Relaxed structures from a DFT study of Cu(dmap)2 adsorbed on Al-terminated θ-CuAl2(001) precovered with 1.6 dmap per nm²

They can include metastable forms and reference structures, such as a clean host or a free molecule. Learned potentials proposed many of the starting structures, and made any amorphous part.

A slab (Al80C25Cu31H60N5O5), relaxed in rev-vdW-DF2 with the first 60 atoms held:
206
Lattice="13.5152 0 0 0 13.5152 0 0 0 27.5" pbc="T T F"
Al 2.275 0.068 6
Al 5.474 0.428 6
Al 13.447 2.275 6
Al 3.131 2.635 6
Al 7.681 2.771 6
Al 10.88 3.131 6
Al 5.338 4.978 6
Al 8.537 5.338 6
Al 13.087 5.474 6
Al 2.771 5.834 6
Al 10.744 7.681 6
Al 0.428 8.041 6
Al 4.978 8.177 6
Al 8.177 8.537 6
Al 2.635 10.384 6
Al 5.834 10.744 6
Al 10.384 10.88 6
Al 0.068 11.24 6
Al 8.041 13.087 6
Al 11.24 13.447 6
Cu 0 0 7.218
Cu 9.461 1.352 7.218
Cu 5.406 2.703 7.218
Cu 1.352 4.055 7.218
Cu 10.812 5.406 7.218
Cu 6.758 6.758 7.218
Cu 2.703 8.109 7.218
Cu 12.164 9.461 7.218
Cu 8.109 10.812 7.218
Cu 4.055 12.164 7.218
Al 3.987 0.924 8.435
Al 7.186 1.284 8.435
Al 11.736 1.419 8.435
Al 1.419 1.779 8.435
Al 9.393 3.627 8.435
Al 12.591 3.987 8.435
Al 3.627 4.122 8.435
Al 6.826 4.482 8.435
Al 1.284 6.33 8.435
Al 4.482 6.69 8.435
Al 9.033 6.826 8.435
Al 12.232 7.186 8.435
Al 6.69 9.033 8.435
Al 9.889 9.393 8.435
Al 0.924 9.529 8.435
Al 4.122 9.889 8.435
Al 12.096 11.736 8.435
Al 1.779 12.096 8.435
Al 6.33 12.232 8.435
Al 9.529 12.591 8.435
Cu 0 0 9.653
Cu 9.461 1.352 9.653
Cu 5.406 2.703 9.653
Cu 1.352 4.055 9.653
Cu 10.812 5.406 9.653
Cu 6.758 6.758 9.653
Cu 2.703 8.109 9.653
Cu 12.164 9.461 9.653
Cu 8.109 10.812 9.653
Cu 4.055 12.164 9.653
Al 13.37 2.317 10.737
Al 3.09 2.542 10.697
Al 7.72 2.81 10.713
Al 8.55 5.302 10.749
Al 5.012 8.283 10.695
Al 5.524 0.398 10.809
Al 5.312 4.962 10.831
Al 13.074 5.481 10.791
Al 2.777 5.817 10.806
Al 0.393 8.029 10.78
Al 8.255 8.526 10.812
Al 2.568 10.435 10.752
Al 5.873 10.831 10.839
Al 10.401 10.886 10.797
Al 0.033 11.26 10.818
Al 11.252 13.45 10.81
Al 10.834 3.17 10.857
Al 10.809 7.673 10.915
Al 8.073 13.073 10.855
Al 2.243 13.506 10.884
Cu 5.431 2.701 12.108
Cu 1.329 4.099 12.082
Cu 6.705 6.698 12.102
Cu 2.664 8.113 12.076
Cu 9.506 1.399 12.198
Cu 10.888 5.413 12.185
Cu 12.175 9.473 12.164
Cu 8.115 10.824 12.183
Cu 4.081 12.191 12.182
Cu 0.009 13.487 12.175
Al 7.201 1.201 12.88
Al 7.107 4.337 12.94
Al 1.083 6.43 12.927
Al 4.407 6.679 12.897
Al 1.004 9.73 12.931
Al 3.856 1.016 12.975
Al 11.852 1.684 12.963
Al 1.377 1.848 13.005
Al 3.564 3.969 13.028
Al 8.97 6.783 12.974
Al 6.588 8.978 12.966
Al 4.095 9.852 12.97
Al 9.854 12.499 12.988
Al 9.912 9.391 13.187
Al 12.75 4.205 13.399
Al 12.173 7.289 13.443
Al 12.374 11.661 13.417
Al 9.624 3.707 13.549
Al 6.202 11.788 13.494
Al 1.891 12.222 13.456
O 3.856 5.414 14.243
O 6.716 13.51 14.222
Cu 9.949 7.588 14.979
O 2.158 12.327 15.218
H 13.293 0.189 15.309
O 9.83 4.083 15.305
H 5.628 5.465 15.271
O 11.997 7.425 15.281
H 1.59 3.466 15.399
H 7.4 6.159 15.358
H 4.314 7.597 15.365
H 6.745 2.417 15.492
H 1.505 5.241 15.544
C 4.553 5.485 15.518
C 6.759 0.244 15.637
H 5.149 1.644 15.643
H 13.236 2.115 15.592
N 13.148 4.216 15.588
H 2.314 8.537 15.571
H 7.754 9.935 15.598
H 5.389 9.426 15.733
H 0.74 10.359 15.733
N 6.204 11.367 15.681
H 8.314 11.607 15.664
N 12.656 11.733 15.653
H 4.274 3.37 15.765
H 12.623 9.634 15.781
H 11.609 2.793 15.908
C 1.07 4.299 15.894
H 0.341 6.806 15.88
H 4.198 10.752 15.896
H 10.683 11.005 15.871
H 10.828 12.784 15.885
H 7.814 0.168 15.966
C 6.193 1.602 15.984
H 7.889 4.176 16
H 7.231 7.8 16
H 1.992 1.315 16.105
C 12.681 2.907 16.104
H 11.357 5.143 16.068
C 13.242 10.47 16.138
C 7.558 10.915 16.058
H 4.844 12.895 16.063
C 13.443 12.937 16.087
C 12.809 6.718 16.221
C 4.254 6.843 16.171
C 5.204 10.409 16.183
C 11.295 11.848 16.225
C 7.516 6.772 16.261
C 1.43 12.745 16.335
C 5.906 12.682 16.274
C 8.936 4.146 16.379
C 4.246 4.278 16.382
C 12.408 5.249 16.36
H 9.029 2.001 16.637
C 2.422 8.328 16.648
N 8.906 6.731 16.721
N 2.961 6.985 16.844
C 2.011 0.539 16.887
H 3.263 4.346 16.854
H 5.067 7.088 16.883
H 1.208 4.223 16.991
H 13.001 13.309 17.032
H 6.222 1.763 17.074
H 6.854 6.396 17.067
H 1.436 8.403 17.121
H 3.067 9.113 17.103
H 1.544 11.978 17.134
H 3.061 0.379 17.172
H 12.88 2.85 17.193
H 5.01 4.177 17.171
H 13.279 10.464 17.245
H 7.644 10.847 17.16
C 9.087 2.9 17.266
C 9.155 5.378 17.289
H 5.272 10.338 17.287
H 11.352 11.835 17.331
H 12.51 4.957 17.427
H 8.882 8.729 17.403
H 6.054 12.658 17.373
C 12.687 7.341 17.614
H 12.726 8.434 17.584
H 10.175 5.358 17.696
H 1.462 0.898 17.773
H 10.069 2.9 17.766
C 9.033 7.72 17.81
H 8.304 2.845 18.039
H 11.742 7.043 18.088
H 8.462 5.256 18.152
C 3.076 6.715 18.273
H 13.496 6.971 18.262
H 10.028 7.672 18.262
H 3.486 5.713 18.455
H 8.276 7.532 18.599
H 2.086 6.772 18.748
H 3.742 7.454 18.78

A slab (Al80C25Cu31H60N5O5), relaxed in rev-vdW-DF2 with the first 60 atoms held:
206
Lattice="13.5152 0 0 0 13.5152 0 0 0 27.5" pbc="T T F"
Al 2.275 0.068 6
Al 5.474 0.428 6
Al 13.447 2.275 6
Al 3.131 2.635 6
Al 7.681 2.771 6
Al 10.88 3.131 6
Al 5.338 4.978 6
Al 8.537 5.338 6
Al 13.087 5.474 6
Al 2.771 5.834 6
Al 10.744 7.681 6
Al 0.428 8.041 6
Al 4.978 8.177 6
Al 8.177 8.537 6
Al 2.635 10.384 6
Al 5.834 10.744 6
Al 10.384 10.88 6
Al 0.068 11.24 6
Al 8.041 13.087 6
Al 11.24 13.447 6
Cu 0 0 7.218
Cu 9.461 1.352 7.218
Cu 5.406 2.703 7.218
Cu 1.352 4.055 7.218
Cu 10.812 5.406 7.218
Cu 6.758 6.758 7.218
Cu 2.703 8.109 7.218
Cu 12.164 9.461 7.218
Cu 8.109 10.812 7.218
Cu 4.055 12.164 7.218
Al 3.987 0.924 8.435
Al 7.186 1.284 8.435
Al 11.736 1.419 8.435
Al 1.419 1.779 8.435
Al 9.393 3.627 8.435
Al 12.591 3.987 8.435
Al 3.627 4.122 8.435
Al 6.826 4.482 8.435
Al 1.284 6.33 8.435
Al 4.482 6.69 8.435
Al 9.033 6.826 8.435
Al 12.232 7.186 8.435
Al 6.69 9.033 8.435
Al 9.889 9.393 8.435
Al 0.924 9.529 8.435
Al 4.122 9.889 8.435
Al 12.096 11.736 8.435
Al 1.779 12.096 8.435
Al 6.33 12.232 8.435
Al 9.529 12.591 8.435
Cu 0 0 9.653
Cu 9.461 1.352 9.653
Cu 5.406 2.703 9.653
Cu 1.352 4.055 9.653
Cu 10.812 5.406 9.653
Cu 6.758 6.758 9.653
Cu 2.703 8.109 9.653
Cu 12.164 9.461 9.653
Cu 8.109 10.812 9.653
Cu 4.055 12.164 9.653
Al 8.544 5.283 10.733
Al 5.017 8.277 10.716
Al 7.996 13.109 10.719
Al 2.292 0.102 10.784
Al 5.486 0.419 10.801
Al 13.396 2.317 10.753
Al 3.146 2.674 10.821
Al 7.688 2.75 10.78
Al 10.862 3.156 10.813
Al 5.31 4.953 10.815
Al 2.772 5.809 10.811
Al 10.766 7.653 10.848
Al 0.387 7.99 10.789
Al 8.206 8.512 10.76
Al 2.636 10.388 10.806
Al 10.366 10.915 10.835
Al 0.108 11.22 10.761
Al 13.085 5.435 10.88
Al 5.857 10.801 10.895
Al 11.204 13.464 10.856
Cu 9.481 1.428 12.146
Cu 6.745 6.69 12.078
Cu 2.691 8.103 12.096
Cu 4.083 12.132 12.14
Cu 13.486 13.509 12.11
Cu 5.396 2.726 12.166
Cu 1.389 4.073 12.158
Cu 10.882 5.388 12.19
Cu 12.106 9.454 12.187
Cu 8.066 10.83 12.154
Al 4.458 6.611 12.837
Al 7.158 4.346 12.923
Al 3.928 0.879 13.016
Al 7.138 1.108 12.992
Al 1.423 1.744 12.975
Al 11.851 1.683 12.974
Al 1.103 6.452 12.989
Al 9.728 9.222 12.968
Al 0.921 9.594 13.017
Al 12.008 11.787 12.954
Al 8.963 6.708 13.074
Al 6.66 8.947 13.067
Al 4.176 9.804 13.07
Al 1.771 12.068 13.078
Al 9.283 12.709 13.088
Al 9.702 3.59 13.44
Al 3.497 3.688 13.484
Al 12.762 4.172 13.481
Al 11.843 7.309 13.481
Al 6.28 12.084 13.462
O 4.102 5.39 14.191
O 10.704 12.301 14.268
Cu 0.073 6.458 15.091
O 6.067 11.792 15.206
O 13.003 4.33 15.289
O 11.525 7.142 15.29
H 10.505 10.5 15.264
H 4.752 13.375 15.44
C 3.791 5.817 15.531
H 3.082 6.667 15.451
C 10.587 11.575 15.526
H 8.763 1.604 15.569
N 3.451 3.345 15.643
H 5.54 3.671 15.566
H 12.719 11.48 15.63
H 0.319 13.457 15.64
H 5.052 1.977 15.715
N 9.714 3.48 15.687
H 7.612 3.66 15.665
H 5.488 7.146 15.708
H 0.282 9.357 15.678
H 8.425 11.778 15.656
H 2.82 1.332 15.769
H 10.528 1.502 15.773
H 1.508 2.542 15.813
H 1.955 4.763 15.95
H 8.483 5.202 15.87
H 11.736 9.106 15.888
H 12.212 2.552 15.954
C 9.63 2.055 16.076
C 4.828 2.996 16.053
H 10.83 5.221 16.096
H 9.335 8.444 16.105
H 1.909 8.802 16.112
H 3.583 11.307 16.056
C 5.309 12.621 16.056
C 2.527 2.316 16.159
C 8.471 4.139 16.15
C 3.029 4.66 16.186
C 12.248 3.617 16.262
H 5.808 5.516 16.345
C 5.044 6.299 16.254
C 11.466 8.12 16.31
C 11.889 11.748 16.31
C 9.326 11.981 16.258
C 10.822 4.166 16.417
H 6.92 0.491 16.466
C 0.884 8.926 16.489
H 5.95 9.889 16.514
H 9.341 13.048 16.516
C 0.029 13.461 16.703
H 4.364 9.118 16.798
C 4.211 11.848 16.804
N 12.139 13.091 16.837
N 0.342 7.614 16.893
C 10.059 8.202 16.898
C 6.22 13.37 17.028
H 0.176 0.959 17.103
H 11.906 10.996 17.131
H 9.5 1.97 17.174
H 4.932 3.057 17.154
H 9.226 11.397 17.188
H 2.557 2.303 17.266
H 8.386 4.042 17.25
H 3.156 4.67 17.286
H 4.781 6.649 17.265
H 9.774 7.232 17.337
H 0.892 9.63 17.346
C 5.191 9.693 17.283
H 3.56 12.596 17.292
H 0.709 12.772 17.259
C 12.476 7.766 17.405
H 0.489 3.471 17.548
H 10.545 4.132 17.491
C 12.937 3.71 17.624
H 2.24 7.029 17.599
H 6.789 12.65 17.632
H 5.635 0.488 17.716
H 9.994 8.972 17.683
N 4.713 10.948 17.842
H 12.177 6.806 17.856
H 12.837 4.727 18.032
C 1.204 7.078 17.959
H 5.624 9.07 18.081
H 0.875 6.072 18.247
H 12.455 8.539 18.205
C 11.712 13.223 18.224
H 12.472 3.018 18.343
H 10.651 12.967 18.332
H 2.812 10.201 18.514
H 11.851 0.746 18.559
H 1.183 7.734 18.853
C 3.732 10.713 18.885
H 12.298 12.561 18.906
H 3.428 11.667 19.342
H 4.173 10.08 19.671

A slab (Al80C25Cu31H60N5O5), relaxed in rev-vdW-DF2 with the first 60 atoms held:
206
Lattice="13.5152 0 0 0 13.5152 0 0 0 27.5" pbc="T T F"
Al 2.275 0.068 6
Al 5.474 0.428 6
Al 13.447 2.275 6
Al 3.131 2.635 6
Al 7.681 2.771 6
Al 10.88 3.131 6
Al 5.338 4.978 6
Al 8.537 5.338 6
Al 13.087 5.474 6
Al 2.771 5.834 6
Al 10.744 7.681 6
Al 0.428 8.041 6
Al 4.978 8.177 6
Al 8.177 8.537 6
Al 2.635 10.384 6
Al 5.834 10.744 6
Al 10.384 10.88 6
Al 0.068 11.24 6
Al 8.041 13.087 6
Al 11.24 13.447 6
Cu 0 0 7.218
Cu 9.461 1.352 7.218
Cu 5.406 2.703 7.218
Cu 1.352 4.055 7.218
Cu 10.812 5.406 7.218
Cu 6.758 6.758 7.218
Cu 2.703 8.109 7.218
Cu 12.164 9.461 7.218
Cu 8.109 10.812 7.218
Cu 4.055 12.164 7.218
Al 3.987 0.924 8.435
Al 7.186 1.284 8.435
Al 11.736 1.419 8.435
Al 1.419 1.779 8.435
Al 9.393 3.627 8.435
Al 12.591 3.987 8.435
Al 3.627 4.122 8.435
Al 6.826 4.482 8.435
Al 1.284 6.33 8.435
Al 4.482 6.69 8.435
Al 9.033 6.826 8.435
Al 12.232 7.186 8.435
Al 6.69 9.033 8.435
Al 9.889 9.393 8.435
Al 0.924 9.529 8.435
Al 4.122 9.889 8.435
Al 12.096 11.736 8.435
Al 1.779 12.096 8.435
Al 6.33 12.232 8.435
Al 9.529 12.591 8.435
Cu 0 0 9.653
Cu 9.461 1.352 9.653
Cu 5.406 2.703 9.653
Cu 1.352 4.055 9.653
Cu 10.812 5.406 9.653
Cu 6.758 6.758 9.653
Cu 2.703 8.109 9.653
Cu 12.164 9.461 9.653
Cu 8.109 10.812 9.653
Cu 4.055 12.164 9.653
Al 2.304 0.119 10.749
Al 13.389 2.269 10.714
Al 2.848 5.797 10.713
Al 10.671 7.693 10.718
Al 2.579 10.424 10.71
Al 7.998 13.118 10.739
Al 5.49 0.444 10.767
Al 10.84 3.117 10.809
Al 5.378 4.956 10.825
Al 8.512 5.262 10.806
Al 0.444 7.996 10.83
Al 4.995 8.159 10.837
Al 8.114 8.542 10.822
Al 5.848 10.716 10.81
Al 10.39 10.932 10.767
Al 0.064 11.268 10.797
Al 11.22 13.497 10.829
Al 3.171 2.678 10.89
Al 7.656 2.745 10.936
Al 13.116 5.468 10.87
Cu 13.428 0.014 12.141
Cu 1.353 4.002 12.139
Cu 10.873 5.349 12.109
Cu 2.717 8.074 12.123
Cu 12.234 9.441 12.118
Cu 8.064 10.76 12.147
Cu 4.099 12.144 12.09
Cu 9.413 1.414 12.191
Cu 5.412 2.726 12.206
Cu 6.739 6.803 12.171
Al 4.212 9.848 12.846
Al 12.562 3.561 12.934
Al 1.062 9.764 12.941
Al 6.429 12.504 12.947
Al 1.489 1.667 12.955
Al 4.386 6.353 13.009
Al 9.1 6.777 13.014
Al 12.239 7.162 12.987
Al 9.938 9.295 12.958
Al 11.971 11.719 13.009
Al 9.482 12.584 12.961
Al 4.014 0.872 13.071
Al 6.925 4.53 13.125
Al 1.431 6.23 13.07
Al 1.843 12.251 13.115
Al 9.73 3.626 13.436
Al 11.522 1.09 13.481
Al 7.269 1.464 13.509
Al 3.466 3.865 13.548
Al 7.123 8.887 13.504
O 5.403 9.431 14.211
O 0.054 6.762 14.313
H 0.891 8.52 15.035
O 10.101 3.827 15.211
Cu 7.942 3.944 15.165
O 7.546 1.724 15.297
H 1.678 2.117 15.264
O 3.256 3.464 15.272
H 11.962 8.647 15.316
C 0.357 7.632 15.444
H 12.047 3.229 15.479
H 3.116 10.181 15.524
C 5.244 9.77 15.599
H 9.218 10.258 15.574
H 7.648 11.081 15.598
H 13.191 13.274 15.648
N 7.563 8.954 15.698
H 5.502 10.84 15.729
H 11.023 12.186 15.698
N 11.329 0.768 15.767
H 9.404 7.921 15.777
H 9.533 13.168 15.822
H 5.561 1.933 15.852
H 2.119 6.459 15.934
H 7.964 6.883 15.901
H 3.535 8.485 15.898
H 3.657 1 16.013
H 13.306 1.507 15.952
C 2.341 2.674 15.981
C 8.214 10.243 16.026
H 6.134 13.037 15.958
C 11.101 3.302 16.064
C 12.555 8.079 16.077
C 3.821 9.533 16.071
C 12.737 0.602 16.19
H 5.066 4.035 16.173
H 0.817 4.17 16.216
H 5.877 7.838 16.246
C 8.397 7.848 16.21
H 2.366 12.613 16.16
C 10.576 13.075 16.162
C 6.529 1.617 16.285
H 11.981 7.173 16.333
C 6.228 8.88 16.333
H 12.736 10.763 16.313
H 9.62 1.805 16.408
C 1.253 6.921 16.437
C 10.71 1.897 16.527
H 5.784 5.612 16.561
H 0.831 10.048 16.581
C 6.414 0.182 16.793
C 3.095 1.589 16.76
H 11.588 5.252 16.831
C 1.441 3.53 16.855
C 5.67 4.576 16.909
H 0.693 6.137 16.963
C 13.345 10.157 17.023
N 7.006 3.966 17.073
H 3.733 9.762 17.145
H 8.295 10.362 17.123
C 11.358 4.253 17.226
H 1.614 7.635 17.19
C 2.469 12.804 17.241
H 7.385 13.361 17.194
H 12.798 0.42 17.28
H 8.462 7.904 17.314
N 12.75 8.857 17.297
H 10.596 12.968 17.266
H 3.841 2.076 17.42
H 6.293 9.146 17.406
N 2.222 0.692 17.526
C 6.881 2.538 17.451
H 0.783 2.901 17.474
H 2.046 4.175 17.513
H 10.745 9.601 17.47
H 5.655 0.091 17.586
H 10.965 1.744 17.597
H 3.486 12.467 17.556
H 12.211 3.911 17.831
H 1.732 12.183 17.772
H 7.856 2.215 17.853
H 10.483 4.337 17.884
H 5.128 4.576 17.88
H 7.851 5.726 17.883
C 11.504 9.009 18.03
H 13.443 10.718 17.964
C 7.702 4.675 18.157
H 11.076 8.019 18.247
H 6.13 2.433 18.263
H 8.676 4.212 18.342
C 2.26 0.951 18.955
H 11.698 9.522 18.983
H 7.107 4.635 19.093
H 2.039 2.007 19.16
H 3.255 0.717 19.407
H 1.504 0.336 19.469

A slab (Al80C25Cu31H60N5O5), relaxed in rev-vdW-DF2 with the first 60 atoms held:
206
Lattice="13.5152 0 0 0 13.5152 0 0 0 27.5" pbc="T T F"
Al 2.275 0.068 6
Al 5.474 0.428 6
Al 13.447 2.275 6
Al 3.131 2.635 6
Al 7.681 2.771 6
Al 10.88 3.131 6
Al 5.338 4.978 6
Al 8.537 5.338 6
Al 13.087 5.474 6
Al 2.771 5.834 6
Al 10.744 7.681 6
Al 0.428 8.041 6
Al 4.978 8.177 6
Al 8.177 8.537 6
Al 2.635 10.384 6
Al 5.834 10.744 6
Al 10.384 10.88 6
Al 0.068 11.24 6
Al 8.041 13.087 6
Al 11.24 13.447 6
Cu 0 0 7.218
Cu 9.461 1.352 7.218
Cu 5.406 2.703 7.218
Cu 1.352 4.055 7.218
Cu 10.812 5.406 7.218
Cu 6.758 6.758 7.218
Cu 2.703 8.109 7.218
Cu 12.164 9.461 7.218
Cu 8.109 10.812 7.218
Cu 4.055 12.164 7.218
Al 3.987 0.924 8.435
Al 7.186 1.284 8.435
Al 11.736 1.419 8.435
Al 1.419 1.779 8.435
Al 9.393 3.627 8.435
Al 12.591 3.987 8.435
Al 3.627 4.122 8.435
Al 6.826 4.482 8.435
Al 1.284 6.33 8.435
Al 4.482 6.69 8.435
Al 9.033 6.826 8.435
Al 12.232 7.186 8.435
Al 6.69 9.033 8.435
Al 9.889 9.393 8.435
Al 0.924 9.529 8.435
Al 4.122 9.889 8.435
Al 12.096 11.736 8.435
Al 1.779 12.096 8.435
Al 6.33 12.232 8.435
Al 9.529 12.591 8.435
Cu 0 0 9.653
Cu 9.461 1.352 9.653
Cu 5.406 2.703 9.653
Cu 1.352 4.055 9.653
Cu 10.812 5.406 9.653
Cu 6.758 6.758 9.653
Cu 2.703 8.109 9.653
Cu 12.164 9.461 9.653
Cu 8.109 10.812 9.653
Cu 4.055 12.164 9.653
Al 0.422 7.973 10.716
Al 10.386 10.954 10.746
Al 11.236 0.005 10.848
Al 2.296 0.123 10.752
Al 5.49 0.429 10.783
Al 13.413 2.269 10.777
Al 3.141 2.632 10.803
Al 10.864 3.122 10.83
Al 5.328 4.97 10.787
Al 8.524 5.264 10.79
Al 13.114 5.462 10.836
Al 10.761 7.678 10.802
Al 5.016 8.19 10.777
Al 8.184 8.539 10.79
Al 2.585 10.383 10.795
Al 5.856 10.731 10.791
Al 0.08 11.244 10.836
Al 8.007 13.12 10.75
Al 7.683 2.748 10.907
Al 2.755 5.83 10.857
Cu 5.461 2.666 12.137
Cu 10.885 5.371 12.11
Cu 6.803 6.824 12.118
Cu 2.765 8.081 12.135
Cu 12.218 9.471 12.105
Cu 8.069 10.758 12.136
Cu 4.087 12.137 12.123
Cu 13.48 0.001 12.198
Cu 9.437 1.437 12.197
Cu 1.357 4.084 12.151
Al 4.348 9.82 12.849
Al 12.583 3.687 12.985
Al 4.526 6.521 12.979
Al 9.145 6.822 12.969
Al 12.44 7.131 13.013
Al 9.959 9.354 12.977
Al 11.871 11.762 12.955
Al 1.821 12.079 12.951
Al 6.418 12.459 12.959
Al 9.406 12.634 13.025
Al 4.008 0.91 13.104
Al 1.507 1.76 13.052
Al 3.657 4.076 13.071
Al 6.891 4.538 13.052
Al 0.928 9.337 13.06
Al 9.656 3.678 13.407
Al 1.472 6.33 13.438
Al 11.59 1.215 13.455
Al 7.265 1.421 13.475
Al 7.237 8.847 13.516
O 5.51 9.358 14.239
O 1.436 10.737 14.261
Cu 7.775 3.884 15.107
O 9.899 3.874 15.197
O 1.753 6.257 15.19
O 7.462 1.658 15.274
H 13.445 11.759 15.254
H 0.233 4.862 15.535
H 13.229 9.299 15.549
H 3.096 9.381 15.483
C 0.813 11.142 15.511
H 13.486 0.359 15.607
H 11.871 3.517 15.623
N 11.458 0.938 15.733
H 3.754 7.748 15.677
H 9.623 8.014 15.741
N 7.658 8.794 15.694
C 5.25 9.345 15.657
H 9.093 10.336 15.664
H 7.419 10.907 15.712
H 11.521 12.329 15.704
H 2.13 12.86 15.739
H 5.463 1.595 15.848
H 4.875 3.582 15.795
H 8.335 6.788 15.837
H 9.89 13.036 15.834
H 2.504 4.028 15.944
H 13.233 2.071 16.036
H 6.119 7.423 16.021
C 3.875 8.797 15.99
H 5.33 10.389 16.022
H 6.362 12.835 16.021
C 10.877 3.413 16.109
C 0.982 5.481 16.084
C 8.104 10.144 16.102
C 12.861 1.05 16.186
H 9.574 1.722 16.244
H 5.226 5.264 16.204
C 8.637 7.794 16.171
C 10.937 13.137 16.159
C 6.481 1.451 16.274
C 6.335 8.477 16.27
C 0.306 9.909 16.258
H 11.218 10.025 16.319
C 1.8 11.977 16.313
H 13.112 7.084 16.44
H 2.23 1.907 16.468
C 10.631 1.943 16.461
C 5.274 4.234 16.583
H 1.155 9.279 16.575
H 2.693 11.386 16.57
C 6.554 0.034 16.836
C 1.956 4.513 16.769
N 6.666 3.873 16.901
C 0.241 6.416 17.031
H 10.878 5.338 17.093
H 3.703 8.861 17.078
H 8.16 10.216 17.205
H 1.322 12.329 17.239
H 7.557 13.349 17.249
H 12.928 0.803 17.262
H 2.693 5.123 17.338
H 8.696 7.821 17.276
C 11.627 9.806 17.317
H 10.997 13.051 17.262
C 6.718 2.473 17.385
C 10.874 4.273 17.366
H 6.349 8.588 17.373
N 12.989 10.305 17.401
H 10.81 1.773 17.544
C 2.128 2.218 17.52
H 4.647 4.145 17.49
H 11.553 8.707 17.484
N 1.368 3.46 17.607
H 7.076 5.813 17.62
H 0.968 7.032 17.586
H 5.802 13.392 17.626
H 13.122 5.877 17.747
H 7.724 2.301 17.803
H 3.151 2.307 17.954
H 9.985 4.066 17.98
H 11.764 4.053 17.975
C 7.126 4.774 17.97
H 1.605 1.421 18.073
H 10.996 10.309 18.069
H 5.977 2.335 18.201
H 8.161 4.543 18.242
C 0.074 10.028 18.696
H 1.087 10.452 18.743
H 6.485 4.674 18.869
H 0.143 8.94 18.919
C 1.231 3.85 19.002
H 0.65 4.775 19.098
H 2.221 4.019 19.489
H 12.988 10.5 19.489
H 0.711 3.057 19.562
